Relaxed surfaces of Ba2SiGe3 (Pnma)

Miller indices refer to the conventional cell with roughly a = 9.0 Å, b = 6.8 Å, c = 11.7 Å. A slab's termination, or an adsorbate's site, needn't be the most stable one. Unless it was free, the lattice is the bulk crystal's, which may come from another functional.

A (210) slab (24 Ba, 36 Ge and 12 Si atoms), relaxed in r2SCAN+rVV10:
72
Lattice="11.6237 0 0 0 16.3081 0 0 0 27.4727" pbc="T T F"
Ge 1.98 4.592 7.91
Ge 3.831 12.746 7.91
Ge 11.397 5.526 8.527
Ge 6.039 13.68 8.527
Ba 1.946 1.428 8.929
Ba 3.866 9.583 8.929
Ge 1.914 6.737 9.257
Ge 3.898 14.891 9.257
Si 10.362 0.655 9.699
Si 7.074 8.809 9.699
Ba 4.668 4.852 9.85
Ba 1.144 13.006 9.85
Si 1.253 4.588 10.334
Si 4.559 12.742 10.334
Ba 10.551 8.074 10.552
Ba 6.885 16.228 10.552
Ge 7.529 6.632 10.685
Ge 9.906 14.786 10.685
Ba 9.639 3.857 10.935
Ba 7.796 12.011 10.935
Ge 5.402 7.833 11.324
Ge 0.41 15.987 11.324
Ge 4.106 1.966 11.54
Ge 1.706 10.12 11.54
Ge 9.876 0.601 12.134
Ge 7.559 8.755 12.134
Ge 6.394 2.914 12.224
Ge 11.041 11.068 12.224
Ba 2.304 6.812 12.67
Ba 3.508 14.966 12.67
Ge 4.251 3.985 13.095
Ge 1.561 12.139 13.095
Ba 1.198 2.259 13.481
Ba 4.614 10.413 13.481
Si 10.744 6.417 13.632
Si 6.691 14.571 13.632
Si 4.932 1.737 13.841
Si 0.879 9.891 13.841
Ba 7.01 5.895 13.991
Ba 10.426 14.049 13.991
Ge 10.063 4.169 14.378
Ge 7.373 12.323 14.378
Ba 8.116 1.342 14.802
Ba 9.32 9.496 14.802
Ge 0.582 5.24 15.248
Ge 5.229 13.394 15.248
Ge 4.064 7.553 15.338
Ge 1.748 15.707 15.338
Ge 9.918 6.188 15.933
Ge 7.517 14.342 15.933
Ge 11.214 0.321 16.149
Ge 6.221 8.475 16.149
Ba 3.827 4.297 16.537
Ba 1.984 12.451 16.537
Ge 1.718 1.522 16.787
Ge 4.094 9.676 16.787
Ba 4.739 0.081 16.92
Ba 1.073 8.235 16.92
Si 7.065 3.566 17.139
Si 10.371 11.72 17.139
Ba 10.48 3.302 17.623
Ba 6.956 11.456 17.623
Si 4.55 7.499 17.774
Si 1.262 15.653 17.774
Ge 7.726 1.417 18.216
Ge 9.71 9.571 18.216
Ba 7.757 6.726 18.544
Ba 9.678 14.88 18.544
Ge 5.585 2.628 18.945
Ge 0.227 10.782 18.945
Ge 7.792 3.562 19.563
Ge 9.643 11.716 19.563

A (111) slab (24 Ba, 36 Ge and 12 Si atoms), relaxed in r2SCAN+rVV10:
72
Lattice="11.306 0 0 4.0725 12.8284 0 0 0 30.5178" pbc="T T F"
Ge 12.891 6.527 8.267
Ba 14.28 9.942 8.397
Ba 4.878 6.095 8.451
Ge 4.478 12.749 9.016
Si 9.292 0.418 9.102
Ba 1.907 3.034 9.051
Ge 4.444 0.877 9.847
Ge 5.195 3.261 9.901
Si 5.737 8.846 9.961
Ba 8.525 3.682 10.058
Ge 11.325 5.715 10.086
Ge 12.109 8.09 10.119
Ge 7.343 6.975 10.383
Ge 8.07 9.363 10.36
Si 2.403 6.232 10.637
Ba 10.798 11.389 10.701
Ge 10.815 1.433 10.83
Ge 14.313 11.866 10.964
Si 6.01 1.699 11.611
Ge 3.678 2.419 11.764
Ba 6.324 11.946 11.792
Ge 6.523 8.486 12.259
Ba 3.138 8.883 12.593
Ba 5.517 5.199 12.818
Ba 9.833 7.646 12.751
Ba 12.211 3.918 13.038
Ge 8.837 4.265 13.312
Ba 9.134 0.785 13.77
Ge 11.686 10.422 13.876
Si 9.324 11.118 13.99
Ge 1.146 0.982 14.804
Ge 4.478 11.401 14.783
Ba 4.524 1.456 14.932
Si 12.936 6.592 14.912
Ge 7.309 3.419 15.139
Ge 8.099 5.821 15.153
Ge 3.207 4.711 15.365
Ge 3.997 7.113 15.379
Si 9.676 3.94 15.606
Ba 6.782 9.076 15.586
Ge 10.16 9.55 15.713
Ge 10.901 11.96 15.735
Si 6.054 12.242 16.528
Ge 10.926 0.11 16.642
Ba 13.478 9.747 16.748
Ge 2.469 6.267 17.206
Ba 10.401 6.615 17.48
Ba 5.789 5.333 17.7
Ba 1.473 2.886 17.767
Ba 8.168 1.649 17.925
Ge 4.783 2.046 18.259
Ba 9.055 11.415 18.726
Ge 7.628 8.113 18.754
Si 5.296 8.833 18.907
Ge 12.371 11.494 19.554
Ge 11.797 9.099 19.688
Ba 4.58 11.971 19.817
Si 8.903 4.3 19.881
Ge 3.963 3.557 20.135
Ge 3.236 1.169 20.158
Ge 10.503 2.443 20.398
Ge 11.287 4.817 20.432
Ba 2.781 6.85 20.46
Si 5.569 1.686 20.557
Ge 6.111 7.271 20.617
Ge 6.862 9.655 20.671
Si 13.32 10.114 21.415
Ba 9.399 7.498 21.467
Ge 10.901 10.611 21.502
Ba 8.332 0.591 22.12
Ba 6.428 4.438 22.067
Ge 9.721 4.005 22.25

A (001) slab (8 Ba, 12 Ge and 4 Si atoms), relaxed in r2SCAN+rVV10:
24
Lattice="6.7855 0 0 0 9.0433 0 0 0 26.0231" pbc="T T F"
Ba 5.089 8.768 8.074
Ge 0.433 6.253 8.306
Ge 2.96 6.253 8.306
Si 1.696 8.288 8.942
Ba 1.696 3.277 9.178
Ge 5.089 2.695 9.626
Ge 1.696 6.381 10.535
Si 5.089 0.744 11.203
Ba 5.089 5.932 11.194
Ge 3.831 2.767 11.826
Ge 6.348 2.767 11.826
Ba 1.696 0.135 12.294
Ba 1.696 4.657 13.729
Ge 3.831 7.289 14.197
Ge 6.348 7.289 14.197
Ba 5.089 1.411 14.829
Si 5.089 5.265 14.82
Ge 1.696 1.859 15.488
Ge 5.089 7.217 16.397
Ba 1.696 7.799 16.845
Si 1.696 3.767 17.081
Ge 0.433 1.731 17.717
Ge 2.96 1.731 17.717
Ba 5.089 4.246 17.949

A (102) slab (24 Ba, 36 Ge and 12 Si atoms), relaxed in r2SCAN+rVV10:
72
Lattice="6.7855 0 0 0 21.4997 0 0 0 30.1591" pbc="T T F"
Ba 1.696 4.48 8.217
Ge 1.696 7.82 8.271
Ba 1.696 11.154 8.577
Ge 5.089 19.666 8.823
Ba 1.696 20.364 8.831
Si 5.089 17.189 8.926
Si 5.089 11.345 9.572
Ge 0.405 1.819 9.717
Ge 2.988 1.819 9.717
Ba 1.696 15.952 9.725
Ge 3.834 13.383 10.121
Ge 6.344 13.383 10.121
Ge 0.405 6.679 10.159
Ge 2.987 6.679 10.159
Si 1.696 8.689 10.613
Ge 3.841 18.447 10.7
Ge 6.337 18.447 10.7
Ba 5.089 4.193 10.99
Si 1.696 3.125 11.409
Ge 1.696 0.673 11.584
Ba 5.089 8.753 11.761
Ge 5.089 12.123 11.949
Ba 5.089 21.442 11.926
Ba 5.089 15.662 12.417
Ba 1.696 12.1 12.74
Ge 1.696 15.627 13.169
Ba 1.696 19 13.316
Ba 1.696 6.277 13.382
Ge 5.089 5.72 13.878
Si 5.089 3.225 14.103
Ge 0.426 9.32 14.424
Ge 2.967 9.32 14.424
Si 5.089 18.92 14.645
Ba 1.696 2.102 14.654
Ge 0.429 14.413 14.99
Ge 2.963 14.413 14.99
Ge 3.822 20.979 15.169
Ge 6.356 20.979 15.169
Ba 5.089 11.79 15.505
Si 1.696 16.472 15.514
Ge 3.819 4.572 15.736
Ge 6.36 4.572 15.736
Si 1.696 10.667 16.056
Ge 1.696 8.172 16.281
Ba 5.089 7.615 16.777
Ba 5.089 16.392 16.843
Ge 5.089 19.765 16.991
Ba 5.089 1.792 17.419
Ba 1.696 19.73 17.742
Ge 1.696 1.769 18.21
Ba 1.696 13.949 18.233
Ba 1.696 5.139 18.398
Ge 5.089 13.219 18.575
Si 5.089 10.767 18.75
Ba 1.696 9.699 19.17
Si 5.089 5.203 19.546
Ge 0.449 16.944 19.459
Ge 2.944 16.944 19.459
Ge 0.441 0.508 20.038
Ge 2.952 0.508 20.038
Ge 3.798 7.213 20
Ge 6.38 7.213 20
Ge 3.797 12.072 20.442
Ge 6.381 12.072 20.442
Ba 5.089 19.44 20.434
Si 1.696 2.547 20.587
Si 1.696 18.203 21.233
Ba 5.089 15.028 21.328
Ge 1.696 15.725 21.336
Ba 5.089 2.738 21.582
Ge 5.089 6.072 21.888
Ba 5.089 9.412 21.942

A (212) slab (32 Ba, 48 Ge and 16 Si atoms), relaxed in r2SCAN+rVV10:
96
Lattice="14.7272 0 0 5.5531 15.3336 0 0 0 30.9631" pbc="T T F"
Si 1.795 2.996 8.305
Ge 14.051 2.946 8.401
Ge 0.689 0.987 9.168
Ge 10.015 13.588 9.415
Ba 2.655 5.875 9.757
Si 7.128 9.366 9.97
Ge 11.745 11.976 10.119
Ba 13.044 5.523 10.176
Ba 6.903 13.001 10.319
Ge 5.299 7.871 10.438
Ge 15.476 3.175 10.544
Ba 3.607 1.338 10.636
Si 15.928 8.865 10.982
Ge 10.404 3.626 11.146
Ba 7.305 5.275 11.239
Ba 10.183 9.222 11.182
Ge 11.613 14.207 11.308
Ge 5.377 10.122 11.549
Ba 13.116 1.169 11.561
Ge 13.591 8.551 11.616
Ba 8.463 0.915 11.744
Si 9.848 12.573 11.72
Ge 15.357 6.835 12.35
Ge 7.041 8.372 12.278
Ge 4.156 4.344 12.397
Ge 10.448 5.886 12.36
Ba 17.439 11.658 12.737
Ge 5.964 2.638 12.965
Ge 12.104 4.087 12.995
Si 1.518 0.157 13.091
Ba 12.794 11.574 13.273
Ge 15.315 9.109 13.394
Ge 5.258 13.844 13.426
Si 9.708 3.808 13.527
Ba 3.848 7.662 13.499
Ba 15.734 3.806 13.683
Si 16.074 14.872 13.934
Ge 5.848 4.827 14.234
Ba 7.309 11.053 14.342
Ba 10.179 14.89 14.274
Si 4.127 3.073 14.533
Ge 10.363 9.529 14.637
Ge 13.679 14.65 14.608
Ge 14.434 0.746 14.662
Ba 12.887 6.988 14.747
Ba 8.475 6.828 15.051
Ge 15.394 12.872 15.199
Ge 6.957 14.312 15.27
Ge 4.149 10.349 15.693
Ge 10.44 11.789 15.764
Ba 11.805 2.5 15.912
Ba 7.393 2.34 16.216
Ge 5.846 8.582 16.301
Ge 15.471 15.132 16.326
Si 16.153 6.255 16.43
Ge 12.155 10.012 16.356
Ba 18.525 13.608 16.621
Ge 14.432 4.501 16.729
Ba 15.654 9.771 16.689
Si 9.759 9.79 17.029
Ba 4.547 5.522 17.28
Si 10.573 5.52 17.436
Ba 1.705 1.666 17.464
Ge 5.848 10.818 17.537
Ge 4.965 0.219 17.569
Ba 13.039 13.088 17.69
Si 4.035 9.171 17.872
Ge 8.177 5.241 17.968
Ge 14.316 6.69 17.998
Ba 8.394 13.003 18.226
Ge 4.924 2.493 18.613
Ge 9.832 3.442 18.603
Ge 16.124 4.984 18.566
Ge 13.239 0.956 18.685
Ba 11.817 8.413 19.22
Si 15.985 12.089 19.243
Ge 6.689 0.777 19.347
Ba 7.165 8.159 19.402
Ge 5.729 14.54 19.414
Ba 12.975 4.053 19.724
Ge 14.22 10.454 19.655
Ba 10.097 0.106 19.782
Ge 9.876 5.702 19.817
Si 4.352 0.463 19.981
Ba 16.673 7.99 20.327
Ge 4.804 6.153 20.419
Ge 14.981 1.457 20.526
Ba 18.931 11.66 20.644
Ba 7.236 3.805 20.787
Ge 14.088 12.685 20.844
Si 18.706 15.296 20.994
Ba 2.898 3.453 21.207
Ge 15.818 11.074 21.548
Ge 4.864 8.341 21.795
Ge 6.229 6.382 22.562
Si 3.758 6.332 22.659

A (312) slab (40 Ba, 60 Ge and 20 Si atoms), relaxed in r2SCAN+rVV10:
120
Lattice="16.2153 0 0 -2.6532 17.6704 0 0 0 29.8158" pbc="T T F"
Si 12.57 15.618 8.134
Si 4.671 12.125 8.422
Ge -1.363 14.83 8.706
Ba 2.012 13.953 8.905
Ge 6.891 12.917 9.107
Ba 10.237 13.43 9.195
Ge 14.414 3.474 9.35
Ge -2.088 17.141 9.279
Ge 6.408 0.939 9.41
Ge 13.251 5.593 9.864
Ge 5.932 10.768 9.996
Ba 6.034 15.987 10.008
Ba 5.177 4.148 10.197
Ba 13.768 0.252 10.319
Si 10.348 10.117 10.326
Ba 14.248 12.044 10.386
Ge 13.052 15.131 10.512
Ge 2.765 16.593 10.579
Ba 9.265 2.554 10.684
Si 2.298 5.984 10.689
Ge 12.332 3.456 10.843
Ge 4.921 12.998 10.755
Ge 4.343 1.123 10.91
Ba 1.064 2.644 10.866
Ba -0.751 7.53 11.367
Ge 12.435 9.446 11.399
Ba 7.525 8.179 11.464
Ge 4.334 6.959 11.645
Si 14.454 4.306 11.721
Ge 9.071 15.425 11.706
Si 6.609 0.64 11.902
Ge 1 12.906 11.896
Ge 11.331 11.699 12.006
Ba -0.444 16.221 12.102
Ge 10.662 0.013 12.178
Ba 3.481 10.363 12.289
Ba 7.85 12.25 12.414
Si 7.472 4.575 12.634
Ge 3.25 4.866 12.715
Ba 11.783 6.307 12.807
Ge 10.304 9.555 12.765
Ge -0.002 10.733 12.81
Ge 2.184 7.109 12.93
Ge 7.006 15.578 13.182
Si 15.544 0.509 13.272
Ba 3.64 14.728 13.316
Ge -1.043 12.986 13.403
Ba 11.922 14.637 13.511
Ge 9.566 3.837 13.727
Ba 12.726 2.244 13.942
Si 9.178 16.474 13.964
Ge 1.473 1.369 14.123
Ba 4.71 2.202 14.159
Ge 8.558 6.138 14.173
Ge 6.295 9.8 14.266
Si 1.184 12.337 14.286
Ba 13.103 10.549 14.721
Ba 0.499 4.669 14.834
Ge 14.478 7.24 14.768
Ge 5.22 12.042 14.763
Ge 7.416 4.036 15.048
Ba 5.18 6.606 14.982
Ba 8.791 0.727 15.095
Ge -2.194 16.904 15.053
Si 1.842 16.609 15.53
Ge 15.6 1.476 15.55
Ge 13.336 5.138 15.643
Ba 0.969 9.073 15.657
Ge 4.206 9.907 15.693
Ba 9.168 9.032 15.874
Si 10.063 12.471 15.852
Ge 12.328 7.439 16.089
Ba 7.319 14.309 16.305
Ge 4.069 15.96 16.413
Si 6.35 10.766 16.544
Ba -0.614 14.218 16.5
Ge 12.235 13.368 16.634
Ge 3.495 4.166 16.886
Ge 5.681 0.542 17.005
Ba 10.111 4.969 17.009
Ge 11.59 1.72 17.051
Ge 2.429 6.41 17.101
Si 14.422 6.701 17.182
Ba 11.391 16.696 17.402
Ba 2.198 0.913 17.527
Ge 11.232 11.262 17.638
Ba 3.47 12.725 17.713
Ge 7.91 17.247 17.81
Si -0.93 10.635 17.914
Ge 2.026 16.039 17.92
Si 7.44 6.969 18.095
Ge 10.17 13.521 18.11
Ge 1.345 4.317 18.171
Ge 9.459 1.83 18.417
Ba 14.369 3.097 18.352
Ba 6.43 3.745 18.449
Ge 1.336 10.152 18.905
Ge 9.562 7.819 18.973
Ba 4.615 8.631 18.95
Si 3.381 5.292 19.127
Ba 12.629 8.722 19.131
Ge -1.895 15.948 19.061
Ge 0.261 12.353 19.236
Ge 6.189 13.815 19.304
Ba 4.993 16.902 19.43
Si 11.547 1.159 19.49
Ba 8.127 11.023 19.497
Ba 0.502 7.127 19.619
Ge 15.962 0.507 19.82
Ba 13.207 12.959 19.807
Ge 8.643 5.683 19.952
Ge -0.729 10.336 20.406
Ge 7.48 7.801 20.466
Ge 5.113 11.805 20.537
Ba 9.004 15.516 20.621
Ge 12.35 16.029 20.709
Ba 1.013 14.993 20.911
Ge 4.389 14.115 21.109
Si -1.645 16.821 21.394
Si 6.671 13.328 21.682

A (114) slab (32 Ba, 48 Ge and 16 Si atoms), relaxed in r2SCAN+rVV10 with the first 36 atoms held:
96
Lattice="11.306 0 0 4.984 24.626 0 0 0 27.1924" pbc="T T F"
Si 9.779 13.594 11.531
Ge 3.689 2.589 11.607
Ba 9.597 8.962 11.575
Ge 5.374 22.281 11.767
Ba 9.141 0.084 12.243
Ge 12.145 13.747 12.225
Ge 11.378 6.094 12.405
Ba 14.383 19.757 12.388
Ge 11.827 22.186 12.863
Ge 8.529 17.253 13.024
Si 2.438 6.247 13.099
Ba 2.621 10.88 13.055
Ge 10.626 11.961 13.181
Ge 6.12 24.215 13.213
Ge 7.299 7.046 13.332
Ba 0.913 2.968 13.536
Si 6.162 17.745 13.536
Ba 3.615 15.142 13.61
Ba 9.514 24.54 13.582
Ba 7.232 12.089 13.656
Si 6.967 21.937 13.657
Ge 12.152 8.01 13.861
Ge 8.825 3.095 14.011
Ge 7.009 15.467 13.98
Ba 5.524 4.177 14.137
Si 5.706 8.809 14.093
Ge 4.6 22.43 14.169
Ge 12.608 17.496 14.329
Ge 8.073 8.962 14.787
Ba 10.052 19.925 14.805
Ba 10.31 14.972 14.95
Ge 7.306 1.309 14.967
Ge 7.755 17.401 15.425
Ba 9.854 6.095 15.617
Ge 4.456 12.468 15.586
Si 9.672 1.462 15.661
Ge 0.452 2.121 7.885
Ge 4.262 16.56 8.252
Si 9.434 2.531 8.403
Ba 6.929 0.298 8.624
Ge 10.316 0.242 8.848
Ba 15.208 21.448 8.795
Ge 5.834 12.45 8.93
Si 14.019 18.285 9.021
Ge 4.481 2.483 9.158
Ba 14.051 13.609 9.241
Ba 1.872 4.653 9.773
Ge 4.167 10.754 9.846
Ge 5.111 18.417 9.763
Ba 2.181 0.092 9.973
Ge 10.946 2.184 10.355
Ge 12.541 22.071 10.434
Ba 6.735 15.321 10.505
Ge 5.175 4.411 10.605
Si 6.543 10.84 10.584
Ge 11.315 11.872 10.702
Ge 3.539 16.712 10.743
Si 10.197 22.511 10.97
Si 6.017 2.145 11.113
Ba 8.571 4.428 11.055
Ba 4.916 7.799 11.093
Ba 11.488 16.872 11.177
Ba 7.671 19.915 11.211
Ge 12.87 7.897 11.402
Ge 4.986 12.609 11.387
Ge 11.081 20.254 11.367
Ge 3.159 2.447 15.805
Ge 6.581 7.16 15.791
Ge 13.354 19.428 15.826
Ba 5.458 19.768 15.981
Ba 12.947 22.81 16.016
Ba 3.229 7.258 16.099
Ba 10.88 10.628 16.137
Si 13.434 12.911 16.08
Si 14.238 17.172 16.222
Ge 9.59 22.97 16.45
Ge 8.136 3.184 16.491
Si 1.602 4.216 16.609
Ge 2.97 10.645 16.588
Ba 6.394 24.362 16.688
Ge 8.505 12.872 16.837
Ge 11.894 17.612 16.759
Ba 5.964 14.964 17.219
Ge 3.978 4.302 17.347
Ba 6.273 10.404 17.419
Ge 8.018 21.265 17.43
Ba 5.4 1.447 17.951
Ge 3.664 12.574 18.034
Si 10.415 21.397 18.172
Ge 2.311 2.607 18.263
Ge 9.135 14.814 18.345
Ba 9.227 18.234 18.398
Ba 12.522 14.758 18.568
Si 10.017 12.526 18.79
Ge 8.867 23.123 18.94
Ge 7.693 12.936 19.307

A (122) slab (32 Ba, 48 Ge and 16 Si atoms), relaxed in r2SCAN+rVV10:
96
Lattice="13.4593 0 0 -3.4209 19.0123 0 0 0 29.1459" pbc="T T F"
Ba 3.815 17.198 8.217
Ge 6.713 1.47 8.795
Ba 10.383 1.196 8.931
Ge 1.187 15.741 9.301
Ge -1.311 15.869 9.301
Ba 0.046 19.009 9.284
Ge 0.063 0.586 9.422
Ba 10.594 13.054 9.616
Ge 5.438 14.754 9.639
Ge 7.944 14.838 9.621
Si 6.726 16.914 9.682
Si -0.194 2.93 10.125
Si -0.026 14.174 10.677
Ge 5.449 2.285 10.847
Si 6.662 0.091 10.9
Ge 7.944 2.248 10.897
Ba 3.891 8.853 11.066
Ge -0.06 16.517 11.428
Ge 1.221 1.38 11.521
Ge 12.219 1.196 11.593
Ba 2.687 4.339 11.579
Ba 6.824 12.194 11.596
Ba 9.859 16.98 11.578
Ge 6.651 15.569 11.733
Ge 3.289 11.967 11.879
Ba 10.724 4.363 12.124
Ge -1.184 7.392 12.113
Ba 0.085 10.628 12.133
Ba 3.152 15.361 12.125
Ge 1.317 7.361 12.235
Ge 10.029 10.995 12.157
Ge 7.942 6.405 12.338
Ge 5.444 6.351 12.377
Si 6.75 8.514 12.497
Ba 5.981 18.745 12.798
Si 9.949 13.355 12.953
Ba 4.03 0.257 13.414
Si 0.026 5.706 13.508
Si 3.233 10.542 13.929
Ba 6.826 3.614 13.972
Ge 2.033 12.698 13.959
Ge 4.538 12.654 13.997
Ba -0.705 14.711 14.185
Ge 0.004 8.026 14.309
Ba 9.902 8.36 14.337
Ge 8.755 11.63 14.272
Ge 11.251 11.707 14.286
Ge 6.643 7.064 14.489
Ge 3.396 3.346 14.657
Ba 0.136 2.049 14.809
Ge 10.034 2.383 14.837
Ge 8.826 17.715 14.86
Ge -2.137 17.791 14.874
Ba 7.322 14.71 14.961
Ge 2.08 16.768 15.149
Ba 3.212 6.795 15.174
Ge 4.584 16.723 15.187
Si 3.384 18.879 15.217
Si 10.012 4.703 15.638
Ba 6.008 10.152 15.732
Si 10.128 16.066 16.192
Ba 0.636 10.677 16.348
Si 3.288 1.896 16.649
Ge 2.096 4.004 16.808
Ge 4.594 4.058 16.769
Ge 8.721 3.048 16.911
Ge 11.222 3.017 17.033
Ba -0.686 6.046 17.022
Ba 3.466 14.061 17.021
Ge 10.048 18.426 16.989
Ba 6.533 18.793 17.013
Ge 3.328 17.455 17.267
Ge -0.034 13.853 17.413
Ba -0.206 17.227 17.55
Ba 7.352 6.07 17.567
Ge 8.818 9.029 17.625
Ge 11.279 9.213 17.553
Ba 10.218 12.442 17.568
Ge 6.678 12.905 17.718
Ba 6.148 1.556 18.08
Ge 2.094 8.161 18.248
Si 3.377 10.318 18.246
Ge 4.589 8.125 18.299
Si 6.644 15.247 18.469
Si 10.233 7.479 19.021
Si -0.109 12.507 19.464
Ge -1.326 14.584 19.524
Ge 1.179 14.668 19.507
Ba 9.483 16.367 19.53
Ge 9.975 9.824 19.724
Ge 7.928 13.553 19.845
Ge 5.43 13.68 19.845
Ba 6.571 10.413 19.862
Ba -0.344 9.213 20.215
Ge 3.326 8.939 20.35
Ba 2.802 12.224 20.929

A (011) slab (16 Ba, 24 Ge and 8 Si atoms), relaxed in r2SCAN+rVV10:
48
Lattice="9.0433 0 0 0 13.4593 0 0 0 26.8141" pbc="T T F"
Ba 4.441 0.6 8.221
Ba 0.081 7.33 8.221
Ge 1.649 2.169 8.777
Ge 1.77 4.669 8.752
Ge 2.872 8.898 8.777
Ge 2.752 11.399 8.752
Si 3.705 3.451 9.533
Si 0.817 10.181 9.533
Ba 7.655 3.525 9.756
Ba 5.91 10.255 9.756
Ge 7.244 0.006 9.931
Ge 6.321 6.735 9.931
Ge 1.73 3.405 11.004
Ge 2.792 10.135 11.004
Ba 3.144 6.603 11.293
Ba 1.378 13.333 11.293
Si 8.306 6.667 11.452
Si 5.259 13.397 11.452
Ge 6.268 5.459 12.133
Ge 7.297 12.188 12.133
Ge 7.251 1.234 12.172
Ge 6.314 7.963 12.172
Ba 4.376 2.759 13.01
Ba 0.145 9.489 13.01
Ba 8.898 3.97 13.804
Ba 4.667 10.7 13.804
Ge 2.73 5.496 14.642
Ge 1.792 12.226 14.642
Ge 1.747 1.271 14.681
Ge 2.775 8.001 14.681
Si 3.784 0.062 15.362
Si 0.737 6.792 15.362
Ba 7.666 0.126 15.521
Ba 5.899 6.856 15.521
Ge 6.252 3.324 15.81
Ge 7.313 10.054 15.81
Ge 2.722 6.724 16.883
Ge 1.8 13.453 16.883
Ba 3.133 3.205 17.058
Ba 1.388 9.934 17.058
Si 8.227 3.279 17.281
Si 5.338 10.008 17.281
Ge 6.171 4.561 18.037
Ge 7.394 11.291 18.037
Ge 6.292 2.06 18.062
Ge 7.273 8.79 18.062
Ba 8.962 6.129 18.593
Ba 4.603 12.859 18.593

A (010) slab (16 Ba, 24 Ge and 8 Si atoms), relaxed in r2SCAN+rVV10:
48
Lattice="9.0433 0 0 0 11.6237 0 0 0 28.5104" pbc="T T F"
Ge 2.846 7.454 7.885
Ge 7.367 9.981 7.885
Si 0.865 6.752 9.142
Ba 5.965 7.214 9.141
Ba 1.444 10.221 9.141
Si 5.387 10.683 9.142
Ge 7.413 0.538 9.154
Ge 2.891 5.273 9.154
Ba 4.515 2.229 9.413
Ba 9.037 3.583 9.413
Ge 2.836 7.423 10.494
Ge 7.358 10.013 10.494
Ge 1.829 1.595 11.212
Ge 6.351 4.217 11.212
Ba 0.162 8.013 12.52
Ba 4.684 9.423 12.52
Si 3.768 1.037 12.641
Ba 7.611 1.091 12.578
Ba 3.089 4.721 12.578
Si 8.29 4.775 12.641
Ge 6.318 6.313 12.567
Ge 1.796 11.123 12.567
Ge 1.691 1.744 13.748
Ge 6.213 4.068 13.748
Ge 2.83 7.556 14.762
Ge 7.352 9.88 14.762
Ge 7.247 0.501 15.943
Ge 2.726 5.311 15.943
Si 0.754 6.849 15.87
Ba 5.954 6.903 15.933
Ba 1.433 10.533 15.933
Si 5.275 10.587 15.87
Ba 4.36 2.201 15.99
Ba 8.881 3.611 15.99
Ge 2.692 7.407 17.298
Ge 7.214 10.029 17.298
Ge 1.685 1.611 18.016
Ge 6.207 4.201 18.016
Ba 0.007 8.04 19.097
Ba 4.528 9.395 19.097
Si 3.656 0.94 19.368
Ba 7.6 1.402 19.369
Ba 3.078 4.409 19.369
Si 8.178 4.872 19.368
Ge 6.152 6.35 19.356
Ge 1.63 11.085 19.356
Ge 1.676 1.643 20.625
Ge 6.198 4.169 20.625
